Relaxed structures from a DFT study of an interstitial O2 molecule in amorphous In-Ga-Zn oxide (In:Ga:Zn = 2:1:3)

They can include metastable forms and reference structures, such as a clean host or a free molecule. Learned potentials proposed many of the starting structures, and made any amorphous part.

A periodic cell (Ga12In24O92Zn36, charge -1, net moment 1 μB), relaxed in HSE06:
164
Lattice="12.6289 0 0 0 12.6289 0 0 0 12.6289" pbc="T T T"
O 5.787 9.285 0.336
O 2.79 2.872 0.365
O 10.344 4.891 0.508
Zn 4.22 5.461 0.502
O 6.022 4.464 0.627
Zn 11.839 11.909 0.59
O 7.674 7.121 0.722
O 0.185 7.004 0.785
O 0.751 0.481 0.862
O 0.489 3.786 0.876
O 8.455 10.302 0.976
In 6.319 11.199 0.975
O 4.325 11.949 0.963
O 3.732 3.439 1.057
Zn 11.807 8.752 1.121
Zn 8.979 1.457 1.167
Zn 8.977 5.928 1.522
Zn 4.597 1.257 1.566
O 1.965 10.173 1.731
Zn 1.405 2.177 1.753
In 1.422 5.603 1.848
In 5.878 7.971 1.917
In 11.434 3.774 2.005
Zn 2.075 12.101 2.031
O 4.692 6.359 2.162
O 6.186 2.063 2.329
O 10.953 11.682 2.319
O 8.339 0.167 2.395
Ga 6.317 3.923 2.378
Ga 9.195 11.178 2.455
O 10.112 2.346 2.66
O 2.941 1.21 2.766
O 7.965 4.652 2.824
O 9.822 6.836 2.965
O 11.802 8.895 3.023
O 6.168 11.511 3.04
Ga 2.503 8.974 3.052
O 2.519 4.322 3.197
O 12.42 5.146 3.219
O 2.153 7.165 3.221
O 4.349 9.129 3.188
O 0.166 2.369 3.256
Zn 11.702 6.915 3.347
In 11.543 0.736 3.396
O 7.022 7.867 3.594
O 0.692 12.109 3.573
O 5.145 4.137 3.844
In 6.884 0.747 3.869
Zn 3.855 2.633 3.952
Zn 9.076 3.388 3.982
In 3.806 5.875 3.989
Ga 4.915 10.666 4.006
O 9.059 10.313 4.057
Zn 12.614 10.373 4.135
In 8.364 6.284 4.315
In 0.997 3.887 4.589
Ga 7.697 9.218 4.597
In 2.044 0.472 4.735
Zn 10.558 8.693 4.692
O 1.648 9.404 4.688
O 3.501 11.548 4.7
O 5.101 1.397 5.018
O 7.694 2.478 5.005
O 9.742 4.775 5.218
O 11.929 7.074 5.328
O 11.026 0.468 5.354
O 2.334 2.388 5.439
O 6.136 9.975 5.359
Zn 6.109 3.663 5.492
O 8.864 8.051 5.508
O 7.927 12.499 5.571
O 7.144 5.334 5.706
O 2.046 5.56 5.667
In 1.329 7.554 5.683
O 11.457 10.07 5.755
Zn 9.911 11.446 5.764
O 4.598 6.486 5.885
O 12.127 3.396 5.955
Zn 11.431 5.302 6.05
Zn 5.072 8.479 6.284
In 2.671 10.638 6.414
O 1.341 12.206 6.539
Ga 8.039 1.511 6.577
Ga 11.376 1.818 6.589
O 3.268 8.72 6.731
Zn 8.664 4.665 6.812
In 4.643 1.14 7.007
Zn 6.365 6.441 6.998
In 6.852 11.281 7.003
O 4.889 3.506 7.081
In 3.47 5.199 7.227
O 8.897 10.478 7.188
O 9.723 1.617 7.343
Zn 1.665 2.403 7.328
Zn 8.751 8.435 7.432
O 4.628 11.479 7.354
O 6.674 8.328 7.481
Zn 11.873 9.154 7.475
O 6.641 0.763 7.697
O 0.835 7.928 7.712
O 7.849 3.251 7.764
O 12.589 1.623 8.03
O 11.64 5.477 7.995
O 8.706 6.243 7.997
O 3.095 1.391 8.292
O 1.984 4.114 8.286
In 0.559 12.118 8.541
O 10.426 8.269 8.638
Zn 2.656 8.504 8.618
O 5.805 5.738 8.701
O 2.236 10.669 8.664
In 6.116 3.643 8.848
Ga 10.35 6.437 8.828
In 0.813 6.028 8.941
O 11.837 10.555 8.866
O 2.914 6.537 8.954
Zn 9.231 10.912 9.05
Zn 8.904 2.122 9.072
O 7.075 10.856 9.074
Ga 4.015 10.998 9.074
Zn 6.398 9.025 9.323
Zn 3.062 2.804 9.644
Zn 7.573 6.279 9.589
O 4.464 9.265 9.637
Zn 12.444 2.983 9.655
O 9.15 0.168 9.791
In 6.807 0.065 10.006
O 7.013 2.118 10.061
Zn 4.331 5.8 10.093
O 4.755 12.196 10.207
O 10.49 2.619 10.289
O 4.57 3.808 10.302
O 12.325 0.177 10.402
O 9.98 5.823 10.523
O 0.133 7.536 10.525
O 0.089 4.807 10.57
O 7.42 7.939 10.55
In 11.491 9.3 10.553
Ga 10.643 0.772 10.717
O 1.453 2.412 10.678
O 7.416 4.724 10.815
O 9.551 10.174 10.851
In 9.327 4.025 11.446
Zn 1.133 0.754 11.589
Zn 4.55 8.641 11.571
O 2.361 11.83 11.615
O 4.907 6.698 11.678
Zn 1.436 4.044 11.802
O 2.639 8.861 11.828
In 6.286 2.897 11.881
In 11.56 6.229 11.854
Zn 1.585 7.318 11.919
Ga 4.066 12.528 11.854
Zn 8.938 11.602 12.035
O 7.13 12.213 12.014
Zn 6.694 6.054 12.092
In 8.555 8.65 12.145
O 4.818 1.516 12.228
O 10.576 8.127 12.306
O 12.517 10.197 12.386
O 10.301 0.331 12.486
O 2.375 5.651 12.537
Ga 1.776 10.289 12.487
O 8.283 2.687 12.59

A periodic cell (Ga12In24O92Zn36, charge -2), relaxed in r2SCAN:
164
Lattice="12.6289 0 0 0 12.6289 0 0 0 12.6289" pbc="T T T"
O 6.136 9.272 0
O 8.388 2.711 0.091
Zn 4.321 5.46 0.365
O 10.426 4.851 0.526
Zn 11.846 11.866 0.504
O 5.892 4.287 0.562
O 7.674 7.008 0.675
O 0.283 6.983 0.795
O 8.708 10.402 0.789
O 4.405 11.55 0.79
O 0.764 0.471 0.899
O 0.75 3.677 0.918
In 6.501 11.155 1.034
Zn 11.82 8.749 1.11
Zn 9.103 1.38 1.21
Zn 9 5.878 1.533
Zn 4.615 0.789 1.796
Zn 1.527 2.133 1.774
In 5.895 8.097 1.777
O 1.826 10.083 1.752
In 11.545 3.685 1.934
In 1.518 5.606 1.923
O 4.667 6.462 1.978
O 6.282 2.04 2.106
Zn 1.868 11.979 2.068
Ga 6.397 3.889 2.323
O 11.039 11.678 2.273
O 8.333 0.065 2.379
Ga 9.293 11.11 2.402
O 10.168 2.308 2.693
O 6.853 9.795 2.655
O 2.944 1.207 2.764
O 8.037 4.589 2.818
O 5.676 12.15 2.928
O 9.704 6.862 3.003
O 11.808 8.832 3.007
O 4.286 9.213 3.003
Ga 2.485 8.953 3.099
O 0.217 2.338 3.236
O 12.427 5.132 3.166
O 2.607 4.305 3.289
Zn 11.601 6.861 3.344
In 11.578 0.705 3.421
O 2.202 7.111 3.394
O 6.755 7.496 3.746
O 0.702 12.071 3.656
O 5.253 4.107 3.766
Ga 5.013 10.7 3.804
In 6.953 0.845 3.871
In 4.061 5.919 3.914
Zn 3.833 2.713 3.957
Zn 9.17 3.359 4.035
O 9.211 10.305 4.041
Zn 12.57 10.319 4.139
Ga 7.658 9.273 4.272
In 8.361 6.158 4.452
In 0.943 3.831 4.622
In 2.163 0.421 4.74
O 5.629 7.303 4.663
Zn 10.509 8.651 4.723
O 1.603 9.371 4.72
O 3.54 11.463 4.667
O 7.732 2.495 5.044
O 5.111 1.568 5.076
O 6.215 10.119 5.224
O 10.989 0.378 5.348
O 9.724 4.734 5.331
O 11.802 7.061 5.326
O 8.72 8.092 5.373
O 2.328 2.366 5.49
Zn 5.974 3.581 5.588
In 1.271 7.44 5.62
O 7.923 12.505 5.564
Zn 9.889 11.383 5.729
O 7.06 5.211 5.822
O 11.456 10.03 5.758
O 11.99 3.267 5.895
O 1.438 5.383 5.995
O 4.212 5.879 6.007
Zn 11.487 5.241 6.117
Zn 5.201 8.657 6.121
In 2.68 10.546 6.369
O 1.405 12.202 6.54
Ga 8.019 1.491 6.619
Ga 11.333 1.709 6.599
O 3.399 8.623 6.623
Zn 8.575 4.612 6.923
Zn 5.946 6.349 6.892
In 6.871 11.248 6.978
In 4.645 1.117 7.09
O 8.898 10.413 7.17
Zn 1.613 2.084 7.329
O 4.848 3.308 7.299
In 3.111 4.803 7.293
Zn 8.641 8.361 7.331
O 4.646 11.456 7.347
O 9.695 1.532 7.372
O 6.598 8.26 7.431
Zn 11.87 9.14 7.458
O 0.865 7.976 7.659
O 6.665 0.715 7.753
O 7.83 3.193 7.937
O 8.724 6.297 7.926
O 12.515 1.484 8.058
O 11.605 5.419 8.062
O 3.023 1.175 8.392
O 1.7 3.776 8.419
Zn 2.783 8.389 8.492
O 2.243 10.582 8.614
In 0.594 12.046 8.56
O 5.784 5.725 8.712
O 10.481 8.257 8.657
Ga 10.305 6.439 8.847
O 11.775 10.568 8.827
O 2.805 6.412 8.9
In 0.709 6.167 8.962
Zn 9.299 10.879 8.997
Zn 8.974 2.119 9.1
In 6.086 3.637 9.112
O 7.092 10.827 9.075
Ga 3.997 10.99 9.063
Zn 6.391 8.993 9.254
Zn 12.595 3.12 9.548
Zn 7.505 6.304 9.478
O 4.443 9.223 9.566
Zn 3.038 2.635 9.68
O 9.173 0.196 9.842
In 6.818 0.033 9.977
Zn 4.27 5.811 10.025
O 4.748 12.183 10.224
O 6.824 2.061 10.308
O 10.57 2.652 10.261
O 4.328 3.86 10.295
O 7.548 7.968 10.379
O 12.367 0.069 10.462
O 10.015 5.817 10.55
In 11.46 9.297 10.541
O 0.15 4.866 10.637
O 0.197 7.59 10.569
Ga 10.739 0.819 10.693
O 7.474 4.721 10.686
O 1.462 2.387 10.823
O 9.547 10.217 10.802
In 9.323 4.014 11.427
Zn 4.672 8.649 11.498
Zn 1.159 0.702 11.625
O 4.995 6.687 11.569
O 2.32 11.743 11.585
Zn 1.514 4.046 11.783
In 11.577 6.255 11.881
Zn 1.666 7.26 11.937
O 2.772 8.775 11.934
Zn 8.957 11.719 11.925
Ga 4.029 12.429 11.882
Zn 6.732 5.878 12.048
In 8.467 8.669 12.101
O 7.127 12.497 12.125
O 10.559 8.123 12.318
In 6.351 2.299 12.355
O 12.541 10.155 12.361
O 10.372 0.403 12.479
O 4.395 1.504 12.525
Ga 1.817 10.199 12.49
O 2.467 5.55 12.587

A periodic cell (Ga12In24O92Zn36, charge -2), relaxed in HSE06:
164
Lattice="12.6289 0 0 0 12.6289 0 0 0 12.6289" pbc="T T T"
O 6.117 9.252 0.025
O 8.369 2.707 0.076
Zn 4.314 5.488 0.39
O 10.423 4.842 0.52
Zn 11.838 11.876 0.51
O 5.879 4.292 0.576
O 7.681 7.01 0.674
O 0.258 6.961 0.798
O 8.711 10.389 0.793
O 4.43 11.559 0.79
O 0.759 0.471 0.889
O 0.74 3.67 0.926
In 6.497 11.132 1.028
Zn 11.819 8.741 1.103
Zn 9.094 1.389 1.208
Zn 8.993 5.871 1.541
Zn 4.626 0.783 1.796
Zn 1.514 2.12 1.784
In 5.909 8.097 1.8
O 1.841 10.083 1.755
In 11.545 3.684 1.929
In 1.505 5.596 1.933
O 4.694 6.466 2.003
O 6.272 2.046 2.12
Zn 1.848 11.979 2.07
Ga 6.38 3.89 2.334
O 11.017 11.71 2.269
O 8.326 0.074 2.381
Ga 9.28 11.123 2.401
O 10.17 2.325 2.686
O 6.871 9.786 2.652
O 2.943 1.191 2.762
O 8.015 4.597 2.825
O 5.688 12.139 2.934
O 9.699 6.848 3.011
O 11.8 8.83 3.005
O 4.293 9.224 3.009
Ga 2.499 8.948 3.101
O 0.201 2.333 3.234
O 12.423 5.118 3.16
O 2.595 4.309 3.291
Zn 11.595 6.849 3.341
In 11.569 0.709 3.425
O 2.211 7.108 3.374
O 0.691 12.069 3.659
O 5.231 4.105 3.771
O 6.739 7.503 3.781
Ga 5.01 10.707 3.814
In 6.945 0.845 3.87
In 4.054 5.917 3.921
Zn 3.822 2.7 3.964
Zn 9.153 3.37 4.031
O 9.21 10.316 4.036
Zn 12.585 10.304 4.154
Ga 7.66 9.286 4.275
In 8.359 6.167 4.455
In 0.942 3.821 4.615
In 2.159 0.401 4.736
O 5.621 7.313 4.656
Zn 10.509 8.659 4.701
O 1.617 9.347 4.725
O 3.536 11.459 4.677
O 7.723 2.492 5.039
O 5.109 1.557 5.08
O 6.223 10.132 5.223
O 10.993 0.38 5.344
O 9.713 4.742 5.332
O 11.803 7.057 5.315
O 8.724 8.1 5.36
O 2.311 2.342 5.464
Zn 5.973 3.59 5.584
In 1.248 7.432 5.614
O 7.911 12.515 5.561
Zn 9.893 11.375 5.727
O 7.06 5.223 5.814
O 11.455 10.02 5.76
O 11.993 3.271 5.883
O 1.446 5.384 5.967
O 4.204 5.877 6.008
Zn 11.482 5.238 6.117
Zn 5.223 8.666 6.119
In 2.696 10.552 6.381
O 1.411 12.186 6.536
Ga 8.02 1.496 6.609
Ga 11.344 1.712 6.588
O 3.426 8.653 6.635
Zn 8.562 4.62 6.923
Zn 5.937 6.335 6.9
In 6.875 11.269 6.975
In 4.671 1.129 7.087
O 8.886 10.421 7.173
O 9.699 1.564 7.342
Zn 1.636 2.054 7.318
O 4.852 3.316 7.293
In 3.095 4.809 7.28
Zn 8.635 8.358 7.317
O 4.67 11.463 7.349
O 6.6 8.246 7.437
Zn 11.874 9.139 7.467
O 0.881 7.974 7.647
O 6.676 0.724 7.752
O 7.828 3.196 7.945
O 8.734 6.297 7.936
O 12.527 1.467 8.033
O 11.627 5.453 8.059
O 3.06 1.172 8.372
O 1.721 3.75 8.393
Zn 2.811 8.381 8.483
O 2.26 10.608 8.611
In 0.594 12.037 8.55
O 5.8 5.714 8.72
O 10.486 8.257 8.665
Ga 10.311 6.443 8.849
O 11.824 10.546 8.848
O 2.798 6.4 8.896
In 0.706 6.208 8.976
Zn 9.249 10.879 9.012
Zn 8.993 2.116 9.078
In 6.089 3.634 9.104
O 7.086 10.846 9.069
Ga 4.014 10.995 9.056
Zn 6.395 9.002 9.252
Zn 0.003 3.128 9.542
Zn 7.515 6.306 9.487
O 4.449 9.232 9.576
Zn 3.044 2.632 9.664
O 9.173 0.202 9.826
In 6.812 0.041 9.99
Zn 4.277 5.792 10.017
O 4.752 12.177 10.229
O 6.79 2.058 10.315
O 10.559 2.651 10.265
O 4.342 3.849 10.282
O 12.368 0.093 10.436
O 7.538 7.973 10.396
O 10.033 5.796 10.542
In 11.455 9.297 10.543
O 0.169 4.884 10.628
O 0.184 7.595 10.579
Ga 10.734 0.819 10.685
O 7.485 4.727 10.704
O 1.478 2.394 10.825
O 9.551 10.209 10.802
In 9.321 4.008 11.43
Zn 4.656 8.64 11.511
Zn 1.158 0.7 11.612
O 4.979 6.677 11.57
O 2.331 11.75 11.613
Zn 1.5 4.051 11.797
In 11.567 6.252 11.876
O 2.751 8.774 11.937
Zn 8.956 11.705 11.93
Ga 4.045 12.428 11.886
Zn 1.649 7.258 11.964
Zn 6.719 5.883 12.055
In 8.471 8.66 12.107
O 7.129 12.45 12.112
In 6.331 2.341 12.345
O 10.554 8.118 12.307
O 12.539 10.158 12.367
O 10.363 0.398 12.461
O 4.413 1.499 12.524
Ga 1.812 10.202 12.494
O 2.457 5.551 12.621
